Relaxed structures: Fm-3m Ag(100) on I-42m Cu2HgSiTe4(110)

12 cells of Ag(100) on 2 of Cu2HgSiTe4(110), with [011] along [1-10]; the film is strained by +2.1% and +0.0% in the plane and −1.4% along its normal. The learned potential PET-MAD placed the film on the substrate, for up to three pairs of terminations. DFT then relaxed up to 6 Å on each side of the interface, with the rest of the substrate held and the rest of the film rigid, and the same atoms of each slab alone.

The interface (Ag72Cu24Hg12Si12Te48), relaxed in r2SCAN+rVV10:
168
Lattice="5.1226 6.9785 0 -9.5069 6.9785 0 0 0 50.4" pbc="T T F"
Te -0.835 0.96 6.617
Te -3.027 7.938 6.617
Cu -5.234 7.477 7.468
Cu 2.081 7.477 7.468
Te -1.819 4.478 8.583
Te -4.011 11.456 8.583
Si -2.221 6.997 8.738
Si 5.094 6.997 8.738
Te -7.076 7.718 9.036
Te 0.239 7.718 9.036
Hg -4.222 3.498 9.399
Hg -6.414 10.477 9.399
Te -1.231 0.94 10.82
Te -3.423 7.918 10.82
Cu -1.23 3.532 10.912
Cu -3.423 10.51 10.912
Cu -5.764 6.949 11.097
Cu 1.551 6.949 11.097
Te 1.226 4.424 11.255
Te -0.966 11.402 11.255
Hg 0 0 13.206
Si -4.753 3.489 13.206
Si 2.561 3.489 13.206
Te -2.292 4.142 13.206
Hg -2.192 6.979 13.206
Te -6.831 7.924 13.206
Te 0.484 7.924 13.206
Te -4.484 11.121 13.206
Te -6.041 4.435 15.189
Te 1.273 4.435 15.189
Cu -1.096 3.489 15.37
Cu -5.85 6.979 15.37
Cu 1.465 6.979 15.37
Cu -3.288 10.468 15.37
Te -1.288 0.945 15.551
Te -3.48 7.924 15.551
Si 0 0 17.534
Hg -4.753 3.489 17.534
Hg 2.561 3.489 17.534
Te -2.078 4.435 17.534
Si -2.192 6.979 17.534
Te -7.046 7.632 17.534
Te 0.269 7.632 17.534
Te -4.27 11.413 17.534
Te -1.288 0.945 19.517
Te -3.48 7.924 19.517
Cu -1.096 3.489 19.698
Cu -5.85 6.979 19.698
Cu 1.465 6.979 19.698
Cu -3.288 10.468 19.698
Te -6.041 4.435 19.88
Te 1.273 4.435 19.88
Hg 0 0 21.863
Si -4.753 3.489 21.863
Si 2.561 3.489 21.863
Te -2.292 4.142 21.863
Hg -2.192 6.979 21.863
Te -6.831 7.924 21.863
Te 0.484 7.924 21.863
Te -4.484 11.121 21.863
Te -6.041 4.435 23.846
Te 1.273 4.435 23.846
Cu -1.096 3.489 24.027
Cu -5.85 6.979 24.027
Cu 1.465 6.979 24.027
Cu -3.288 10.468 24.027
Te -1.288 0.945 24.208
Te -3.48 7.924 24.208
Si 0 0 26.191
Hg -4.753 3.489 26.191
Hg 2.561 3.489 26.191
Te -2.078 4.435 26.191
Si -2.192 6.979 26.191
Te -7.046 7.632 26.191
Te 0.269 7.632 26.191
Te -4.27 11.413 26.191
Te -1.19 0.895 28.275
Te -3.433 7.853 28.258
Te -1.021 11.415 28.35
Cu -1.122 3.459 28.37
Te 1.231 4.49 28.373
Cu -5.849 6.988 28.375
Cu 1.507 7.044 28.383
Cu -3.381 10.415 28.382
Si 0.383 10.415 30.2
Si 2.533 3.45 30.281
Te -2.376 4.238 30.536
Te -4.586 11.274 30.512
Te -6.824 7.939 30.592
Te 0.614 7.946 30.671
Hg -2.647 7.451 31.132
Hg -0.19 0.406 31.186
Cu -2.227 1.886 31.824
Te -6.248 4.694 31.841
Te 0.763 4.372 31.858
Cu -3.127 9.895 32.121
Ag 0.153 2.149 33.578
Ag 3.591 6.871 33.641
Ag -6.972 7.377 33.623
Ag -2.245 3.859 33.663
Ag -5.185 9.575 33.742
Ag -3.673 12.009 33.745
Ag -4.532 5.574 33.831
Ag -0.509 6.201 33.808
Ag -2.87 7.842 33.827
Ag 1.192 8.465 33.76
Ag 2.194 4.452 34.04
Ag -1.144 10.055 33.985
Ag -1.821 1.836 35.724
Ag -0.129 4.112 35.747
Ag -8.976 7.089 35.688
Ag -4.182 3.511 35.805
Ag -6.672 5.327 35.757
Ag -2.505 5.82 35.788
Ag 1.619 6.5 35.812
Ag -4.918 7.586 35.785
Ag -7.242 9.295 35.769
Ag -3.221 9.913 35.817
Ag -0.78 8.124 35.869
Ag -5.449 11.716 35.89
Ag 0.216 2.091 37.776
Ag -2.155 3.82 37.82
Ag 1.927 4.407 37.774
Ag -4.56 5.561 37.785
Ag -0.442 6.122 37.818
Ag 3.648 6.77 37.812
Ag -6.931 7.316 37.821
Ag -2.845 7.877 37.824
Ag 1.269 8.484 37.838
Ag -5.218 9.63 37.833
Ag -1.136 10.227 37.779
Ag -3.482 11.981 37.835
Ag -1.826 1.79 39.825
Ag -4.203 3.534 39.825
Ag -0.119 4.116 39.825
Ag -6.58 5.279 39.825
Ag -2.495 5.861 39.825
Ag 1.589 6.442 39.825
Ag -8.956 7.024 39.825
Ag -4.872 7.605 39.825
Ag -0.788 8.187 39.825
Ag -7.249 9.35 39.825
Ag -3.165 9.931 39.825
Ag -5.541 11.676 39.825
Ag 0.212 2.079 41.845
Ag -2.164 3.823 41.845
Ag 1.92 4.405 41.845
Ag -4.541 5.568 41.845
Ag -0.457 6.15 41.845
Ag 3.627 6.731 41.845
Ag -6.918 7.313 41.845
Ag -2.834 7.894 41.845
Ag 1.251 8.476 41.845
Ag -5.21 9.639 41.845
Ag -1.126 10.22 41.845
Ag -3.503 11.965 41.845
Ag -1.83 1.79 43.82
Ag -4.207 3.535 43.82
Ag -0.123 4.116 43.82
Ag -6.584 5.279 43.82
Ag -2.5 5.861 43.82
Ag 1.585 6.442 43.82
Ag -8.961 7.024 43.82
Ag -4.876 7.606 43.82
Ag -0.792 8.187 43.82
Ag -7.253 9.35 43.82
Ag -3.169 9.932 43.82
Ag -5.546 11.676 43.82

The strained slab of Fm-3m Ag(100) alone (Ag72), relaxed in r2SCAN+rVV10:
72
Lattice="5.1226 6.9785 0 -9.5069 6.9785 0 0 0 23.04" pbc="T T F"
Ag 0.222 2.08 6.52
Ag -2.155 3.824 6.52
Ag 1.929 4.406 6.52
Ag -4.532 5.569 6.52
Ag -0.448 6.151 6.52
Ag 3.637 6.732 6.52
Ag -6.909 7.314 6.52
Ag -2.824 7.895 6.52
Ag 1.26 8.477 6.52
Ag -5.201 9.64 6.52
Ag -1.117 10.221 6.52
Ag -3.494 11.966 6.52
Ag -1.82 1.787 8.495
Ag -4.197 3.532 8.495
Ag -0.112 4.113 8.495
Ag -6.573 5.277 8.495
Ag -2.489 5.858 8.495
Ag 1.595 6.44 8.495
Ag -8.95 7.021 8.495
Ag -4.866 7.603 8.495
Ag -0.781 8.184 8.495
Ag -7.243 9.347 8.495
Ag -3.158 9.929 8.495
Ag -5.535 11.674 8.495
Ag 0.224 2.078 10.515
Ag -2.153 3.822 10.515
Ag 1.931 4.404 10.515
Ag -4.53 5.567 10.515
Ag -0.445 6.148 10.515
Ag 3.639 6.73 10.515
Ag -6.906 7.311 10.515
Ag -2.822 7.893 10.515
Ag 1.262 8.475 10.515
Ag -5.199 9.638 10.515
Ag -1.115 10.219 10.515
Ag -3.491 11.964 10.515
Ag -1.817 1.787 12.525
Ag -4.193 3.531 12.525
Ag -0.109 4.113 12.525
Ag -6.57 5.276 12.525
Ag -2.486 5.858 12.525
Ag 1.599 6.439 12.525
Ag -8.947 7.021 12.525
Ag -4.862 7.602 12.525
Ag -0.778 8.184 12.525
Ag -7.239 9.347 12.525
Ag -3.155 9.928 12.525
Ag -5.532 11.673 12.525
Ag 0.222 2.076 14.545
Ag -2.155 3.82 14.545
Ag 1.929 4.402 14.545
Ag -4.532 5.565 14.545
Ag -0.447 6.146 14.545
Ag 3.637 6.728 14.545
Ag -6.908 7.31 14.545
Ag -2.824 7.891 14.545
Ag 1.26 8.473 14.545
Ag -5.201 9.636 14.545
Ag -1.117 10.217 14.545
Ag -3.493 11.962 14.545
Ag -1.821 1.787 16.52
Ag -4.198 3.532 16.52
Ag -0.113 4.113 16.52
Ag -6.574 5.276 16.52
Ag -2.49 5.858 16.52
Ag 1.594 6.439 16.52
Ag -8.951 7.021 16.52
Ag -4.867 7.602 16.52
Ag -0.783 8.184 16.52
Ag -7.243 9.347 16.52
Ag -3.159 9.929 16.52
Ag -5.536 11.673 16.52
